Relaxed structures: amorphous Sb19Te81

A learned potential made each cell by melting and quenching, and set its density. DFT then relaxed only the atoms.

A cell of the glass (Sb16Te66), relaxed in r2SCAN-D3:
82
Lattice="14.1476 0 0 0 14.1476 0 0 0 14.1476" pbc="T T T"
Te 12.031 6.597 0.15
Te 9.386 4.725 0.865
Te 1.078 10.295 0.923
Te 4.138 1.689 1.104
Te 1.718 0.344 1.21
Te 8.653 8.534 1.343
Te 8.636 0.501 1.543
Te 2.379 7.941 1.525
Te 7.282 2.968 1.621
Te 5.294 5.804 1.736
Te 12.439 4.435 1.83
Te 12.529 1.071 2.178
Te 7.602 11.23 2.163
Te 1.138 4.306 2.298
Sb 5.31 9.61 2.554
Te 11.868 9.076 2.831
Sb 7.977 6.263 3.025
Te 13.51 12.698 2.954
Te 10.835 11.706 3.193
Te 3.824 11.844 3.475
Te 6.172 13.448 3.593
Te 0.826 6.93 3.703
Te 10.182 0.628 3.89
Te 3.941 4.174 4.52
Te 10.751 6.67 4.572
Te 14.101 9.717 4.551
Sb 13.683 2.683 4.701
Sb 3.869 7.018 4.853
Te 1.851 1.099 5.131
Te 7.557 3.505 5.314
Te 7.643 9.829 5.54
Te 6.757 7.127 5.722
Te 8.358 13.032 5.719
Te 10.186 4.124 5.999
Te 2.681 10.299 6.027
Sb 0.141 13.239 6.305
Te 12.264 1.052 6.591
Te 0.052 4.91 6.602
Te 10.947 11.855 6.678
Te 11.459 7.94 6.905
Sb 2.652 3.818 7.025
Sb 5.155 11.663 7.424
Te 6.183 3.744 7.782
Te 3.479 6.555 7.752
Te 0.534 9.583 7.849
Sb 9.304 9.607 7.87
Te 6.817 1.073 8.324
Te 3.847 14.084 8.294
Te 7.628 12.17 8.937
Sb 8.969 4.999 9.026
Sb 0.87 6.815 9.038
Te 1.196 13.401 9.013
Te 7.376 7.566 9.059
Te 4.488 9.818 9.425
Te 11.81 12.416 9.365
Te 9.695 1.824 9.488
Te 11.646 6.203 9.801
Te 11.981 9.74 9.939
Te 12.442 2.058 10.295
Te 1.259 3.934 10.331
Sb 1.877 10.548 10.495
Te 3.767 2.561 10.647
Te 6.206 0.746 11.315
Te 4.579 6.46 11.328
Sb 6.694 11.15 11.41
Te 8.376 8.808 11.458
Te 7.718 4.759 11.594
Te 2.086 7.805 11.689
Sb 8.621 2.134 12.104
Te 12.11 4.689 12.099
Te 9.049 12.696 12.298
Te 3.259 12.301 12.388
Sb 1.324 0.198 12.487
Te 13.78 9.72 12.715
Te 13.083 12.81 12.862
Te 12.22 1.395 13.017
Sb 4.217 4.073 13.013
Te 1.373 4.368 13.155
Te 10.475 10.743 13.479
Sb 6.519 7.355 13.615
Te 4.796 9.545 13.92
Te 5.682 13.863 14.046

A cell of the glass (Sb14Te63), relaxed in r2SCAN-D3:
77
Lattice="13.8625 0 0 0 13.8625 0 0 0 13.8625" pbc="T T T"
Sb 0.174 0.253 0.492
Te 1.638 2.682 0.643
Te 0.057 10.628 0.659
Te 2.739 12.861 0.786
Te 8.067 4.412 0.914
Te 8.898 0.896 1.03
Sb 10.646 12.617 1.011
Te 5.43 5.398 1.125
Te 11.161 2.526 1.424
Te 8.668 10.543 1.4
Te 6.246 11.918 1.746
Te 9.295 6.737 1.773
Te 13.62 4.349 2.174
Sb 6.223 7.894 2.418
Te 2.317 6.309 2.664
Te 3.492 8.838 2.72
Te 11.432 9.066 3.024
Te 0.273 13.487 3.32
Te 4.528 1.318 3.57
Te 0.12 8.452 3.801
Te 11.261 13.165 4.123
Te 0.535 2.273 4.288
Sb 5.33 4.029 4.422
Sb 11.321 2.495 4.452
Te 8.41 3.23 4.623
Te 12.134 5.284 4.711
Te 4.448 11.453 4.738
Te 8.241 13.567 4.764
Sb 9.207 6.133 4.91
Te 6.309 7.128 5.136
Te 7.629 10.601 5.06
Te 2.7 5.198 5.221
Te 10.042 9.222 5.514
Sb 4.872 0.101 6.086
Te 13.539 10.688 6.266
Te 2.035 13.855 6.624
Te 3.756 9.725 6.816
Te 13.098 8.044 7.031
Te 6.156 3.439 7.06
Sb 12.704 13.646 7.532
Te 8.717 0.433 7.615
Te 11.407 2.339 7.644
Te 0.257 3.213 7.614
Te 9.622 5.635 7.877
Te 10.36 12.135 7.938
Te 3.543 3.339 8.149
Sb 1.795 11.321 8.128
Sb 2.761 6.101 9.024
Te 5.815 6.939 8.991
Sb 9.36 8.172 8.956
Te 7.378 10.921 9.233
Te 13.645 5.261 9.389
Te 12.158 8.719 9.583
Te 6.033 13.533 9.655
Sb 4.742 9.477 9.86
Te 1.721 8.911 10.088
Te 13.446 13.164 10.257
Te 3.555 12.448 10.371
Te 1.785 1.053 10.742
Te 8.026 3.537 10.668
Te 9.001 0.85 10.928
Te 4.759 2.458 10.938
Te 11.687 2.017 11.375
Te 10.467 4.569 11.674
Te 0.376 3.551 11.773
Te 3.254 5.251 11.798
Te 9.032 7.699 11.844
Sb 6.103 6.387 11.895
Te 10.483 11.913 11.867
Sb 8.036 10.52 12.185
Te 2.168 11.015 12.64
Te 5.031 8.836 12.774
Te 6.116 13.049 13.044
Te 11.998 9.163 13.229
Te 1.893 7.351 13.256
Te 13.14 6.39 13.56
Te 5.519 1.885 13.687

A cell of the glass (Sb16Te66), relaxed in r2SCAN-D3:
82
Lattice="14.1476 0 0 0 14.1476 0 0 0 14.1476" pbc="T T T"
Te 9.391 0.099 0.057
Te 1.232 0.893 0.168
Te 11.788 1.564 0.656
Te 3.931 1.122 0.799
Te 8.497 7.326 0.76
Te 3.93 11.414 1.003
Te 13.392 4.611 1.237
Te 11.294 7.546 1.151
Te 0.709 7.107 1.427
Sb 3.556 3.887 1.564
Sb 7.112 2.743 1.781
Te 4.538 7.308 1.915
Te 1.383 10.395 1.864
Te 10.979 11.717 2.047
Te 0.866 2.86 2.574
Te 9.312 4.296 2.569
Te 7.143 10.444 2.796
Te 8.631 0.199 3.108
Te 11.919 9.357 3.191
Sb 10.915 1.993 3.316
Sb 7.103 7.65 3.259
Sb 1.784 13.514 3.658
Te 4.815 13.458 3.737
Te 5.304 3.329 3.877
Te 0.428 7.439 4.284
Sb 2.875 9.323 4.417
Te 12.935 13.914 4.424
Te 10.091 7.013 4.882
Te 5.479 11.16 5.16
Te 1.493 5.099 5.381
Te 12.802 4.211 5.502
Te 7.579 1.297 5.6
Te 2.331 1.42 5.59
Te 8.645 4.623 5.597
Te 4.415 6.18 5.741
Te 1.93 11.66 5.825
Te 10.065 11.015 5.871
Te 13.082 11.271 5.877
Sb 13.803 1.731 6.457
Te 10.012 1.26 7.016
Te 3.242 8.29 7.179
Te 13.532 8.646 7.312
Sb 10.418 8.378 7.424
Te 7.205 8.658 7.495
Sb 10.205 12.72 8.106
Te 5.902 2.191 8.187
Te 1.888 3.598 8.219
Te 7.413 12.466 8.206
Te 7.899 4.588 8.408
Sb 5.766 6.435 8.617
Te 4.105 13.988 8.594
Te 11.219 5.591 8.837
Te 14.054 13.815 9.021
Te 1.952 11.426 9.333
Te 11.915 1.988 9.59
Sb 13.989 5.73 9.935
Te 13.956 9.783 9.887
Sb 2.007 1.455 10.072
Te 10.539 9.944 10.124
Sb 7.512 9.732 10.153
Te 4.445 3.497 10.251
Te 4.636 10.517 10.69
Te 7.808 13.675 10.65
Te 9.552 2.48 11.165
Te 7.009 7.111 11.226
Sb 10.306 6.777 11.283
Te 13.814 3.231 11.405
Te 2.854 6.573 11.405
Sb 5.022 13.292 11.41
Te 13.314 13.11 11.825
Te 6.337 2.579 12.207
Te 13.01 7.143 12.191
Te 10.17 12.105 12.239
Te 1.932 12.795 12.551
Te 2.233 4.241 12.809
Te 10.268 4.382 12.924
Te 1.971 8.635 13.031
Sb 4.809 9.022 13.736
Te 12.401 11.197 13.866
Te 6.062 4.715 13.986
Te 7.764 10.201 13.997
Te 6.558 12.818 14.135

A cell of the glass (Sb16Te67), relaxed in r2SCAN-D3:
83
Lattice="14.2064 0 0 0 14.2064 0 0 0 14.2064" pbc="T T T"
Te 11.39 0.293 0.197
Te 5.491 1.672 0.295
Te 4.19 8.455 0.279
Te 13.643 11.368 0.335
Sb 7.046 8.247 0.705
Te 2.788 4.469 0.872
Te 10.729 11.224 0.946
Te 4.3 11.145 1.068
Te 2.551 0.198 1.277
Te 0.339 8.851 1.436
Te 10.701 8.522 1.562
Te 12.579 3.556 1.924
Te 8.012 13.468 1.948
Te 10.225 1.987 2.131
Te 14.072 13.94 2.38
Te 0.981 6.174 2.892
Te 5.564 5.413 2.966
Te 6.702 9.515 3.457
Te 5.722 13.126 3.497
Te 11.65 5.683 3.658
Sb 4.279 8.046 3.727
Te 0.091 2.183 3.771
Te 4.673 1.452 3.929
Te 7.99 6.805 3.884
Sb 0.252 10.088 4.133
Te 11.783 12.276 4.051
Te 9.348 4.242 4.304
Te 10.421 8.556 4.39
Te 3.018 10.886 4.528
Te 3.431 4.506 4.829
Te 9.125 12.643 4.867
Te 0.478 7.576 5.33
Te 1.172 13.921 5.313
Te 6.9 2.053 5.484
Te 11.474 1.787 5.906
Sb 12.773 13.342 6.519
Te 0.967 4.346 6.657
Te 4.634 7.824 6.66
Sb 5.381 4.004 6.846
Te 13.921 10.534 7.145
Te 5.711 10.999 7.23
Te 7.229 6.599 7.302
Te 8.899 8.924 7.324
Sb 2.686 10.489 7.355
Te 11.631 5.606 7.544
Te 5.133 13.723 7.46
Te 9.744 12.353 7.601
Te 2.405 13.383 7.928
Sb 9.587 1.064 7.983
Te 13.453 2.259 8.116
Te 9.304 4.51 8.51
Sb 11.442 8.33 8.483
Te 3.836 2.424 8.559
Sb 2.319 4.894 9.093
Te 0.29 7.345 9.498
Sb 13.882 12.368 9.864
Te 11.585 0.95 10.01
Te 7.323 14.015 10.027
Te 6.445 10.401 10.082
Te 6.79 6.251 10.241
Te 4.807 8.221 10.44
Te 0.704 3.089 10.565
Te 6.804 2.496 10.694
Sb 12.695 5.197 10.661
Te 1.738 10.594 10.747
Te 11.435 11.225 10.747
Te 10.556 7.39 11.024
Te 4.306 13.404 11.469
Sb 4.112 2.117 12.029
Te 0.143 14.157 12.048
Te 10.714 3.396 12.069
Te 0.581 8.038 12.251
Te 9.147 13.885 12.506
Te 3.891 5.306 12.678
Sb 12.037 9.263 12.653
Te 7.757 10.214 12.937
Sb 2.177 12.373 13.113
Sb 8.06 2.286 13.285
Te 13.617 5.675 13.327
Te 7.191 5.408 13.385
Sb 6.398 12.697 13.75
Te 1.468 2.23 13.84
Te 10.018 5.504 13.826

A cell of the glass (Sb14Te63), relaxed in r2SCAN-D3:
77
Lattice="13.8625 0 0 0 13.8625 0 0 0 13.8625" pbc="T T T"
Te 12.271 10.524 0.044
Te 4.118 3.122 0.133
Te 1.583 12.659 0.085
Te 13.077 6.624 0.307
Te 5.945 9.181 0.336
Sb 8.542 10.35 0.259
Sb 11.441 1.41 0.478
Te 2.415 9.969 0.871
Te 9.393 5.901 1.524
Sb 1.629 6.079 1.573
Sb 4.923 11.473 1.624
Te 7.98 3.42 1.702
Te 7.731 12.658 1.783
Te 11.467 8.268 1.859
Te 1.336 3.31 2.084
Te 12.519 12.475 2.193
Te 5.328 1.817 2.337
Te 12.42 2.948 2.589
Te 3.023 0.202 2.844
Te 5.686 6.411 2.938
Sb 3.088 8.28 3.398
Te 9.492 2.156 3.668
Te 8.729 9.314 3.725
Te 10.639 6.091 4.173
Te 0.608 12.063 4.244
Te 0.515 9.257 4.277
Te 4.288 4.408 4.389
Te 4.69 10.619 4.445
Te 13.549 5.749 4.632
Sb 7.57 11.795 4.72
Te 10.477 12.844 4.979
Te 7.146 7.497 5.176
Te 6.396 0.909 5.287
Te 2.574 6.3 5.597
Te 0.106 1.482 5.67
Te 11.272 10.198 5.814
Sb 3.873 13.695 5.761
Te 9.773 3.962 5.877
Te 2.599 2.378 6.373
Te 12.925 7.53 6.734
Te 10.024 0.299 7.439
Te 1.48 11.711 7.446
Te 7.073 3.422 7.618
Te 5.232 7.006 7.654
Te 7.276 11.025 7.742
Te 8.953 8.576 7.905
Te 3.309 9.399 7.86
Te 10.724 6.153 8.084
Te 12.736 10.93 8.168
Sb 13.219 0.68 8.459
Te 5.205 13.445 8.684
Te 12.171 3.324 8.871
Te 1.326 5.102 8.868
Te 4.782 2.36 9.061
Sb 9.842 11.824 9.174
Te 8.158 4.915 9.744
Te 3.914 5.552 9.708
Te 1.744 1.518 9.944
Sb 7.143 7.637 9.907
Te 13.416 7.205 10.153
Sb 2.769 12.708 10.173
Sb 9.431 1.767 10.538
Te 3.716 9.489 10.592
Te 11.303 13.602 11.021
Te 11.457 9.237 11.262
Sb 13.126 4.012 11.463
Te 7.777 11.473 11.491
Te 0.146 11.567 11.574
Te 6.12 3.498 12.033
Te 7.335 0.401 12.062
Sb 1.356 8.463 12.063
Te 9.277 7.682 12.161
Te 10.463 3.565 12.625
Te 13.77 1.464 12.705
Te 4 13.379 12.748
Te 2.779 6.075 12.823
Te 6.995 5.796 13.389

A cell of the glass (Sb16Te66), relaxed in r2SCAN-D3:
82
Lattice="14.1476 0 0 0 14.1476 0 0 0 14.1476" pbc="T T T"
Te 13.433 1.905 0.144
Te 7.133 12.159 0.271
Te 5.757 2.352 0.419
Te 0.389 13.107 0.355
Te 11.946 12.281 0.812
Te 10.329 8.581 1.312
Sb 0.494 6.911 1.391
Te 8.551 4.398 1.556
Te 2.153 2.861 1.695
Te 3.564 12.978 2.113
Te 2.845 8.184 2.228
Te 4.484 4.553 2.331
Te 5.633 0.666 2.643
Sb 11.121 5.833 2.59
Te 12.903 10.29 2.785
Te 9.156 2.064 3.032
Te 8.848 12.147 2.954
Te 6.543 8.652 3.124
Te 11.869 3.035 3.415
Te 0.496 4.403 3.369
Te 1.294 10.829 3.734
Sb 9.122 9.344 3.837
Sb 2.913 0.712 4.116
Te 13.939 0.195 4.243
Te 3.415 6.385 4.216
Sb 6.881 5.528 4.258
Te 13.047 7.641 4.293
Sb 4.778 10.89 4.574
Te 9.559 6.287 4.913
Te 7.101 12.536 5.125
Te 7.051 2.767 5.196
Te 1.769 3.29 6.002
Sb 0.551 12.291 6.133
Sb 13.116 2.062 6.312
Te 11.837 11.506 6.339
Te 3.563 12.964 6.316
Te 10.304 0.757 6.471
Te 12.529 5.87 6.526
Te 4.697 8.802 6.562
Te 5.208 4.233 6.947
Te 1.022 5.817 7.237
Te 8.472 10.1 7.301
Sb 9.255 3.293 7.455
Te 1.224 9.308 7.455
Te 3.645 2.207 8.143
Te 0.185 0.292 8.305
Sb 12.614 9.465 8.321
Te 7.373 6.15 8.392
Te 6.675 13.657 8.368
Te 9.567 7.877 8.452
Sb 11.558 13.409 8.597
Te 11.572 3.986 9.04
Te 4.905 10.113 8.987
Te 8.629 12.038 9.455
Te 3.321 6.202 9.565
Te 7.813 2.362 9.73
Te 2.154 10.404 9.874
Te 13.338 6.904 10.116
Te 0.583 3.405 10.372
Te 13.225 11.168 10.531
Sb 5.635 7.465 10.732
Te 4.902 0.013 10.758
Te 11.295 1.629 10.796
Sb 3.339 3.394 10.883
Sb 8.638 4.825 10.926
Sb 1.643 7.536 11.632
Sb 0.128 0.965 11.741
Te 10.649 10.144 11.659
Te 5.313 11.773 12.031
Te 11.486 7.439 12.07
Te 7.866 9.188 12.162
Te 6.258 5.149 12.513
Te 10.628 13.398 12.47
Te 2.9 1.034 12.833
Te 4.139 8.474 13.077
Te 9.966 3.304 13.294
Te 1.505 5.231 13.367
Te 2.323 10.879 13.408
Te 12.621 4.489 13.455
Te 8.211 0.377 13.59
Te 0.066 9.188 13.666
Te 8.201 7.213 14.077
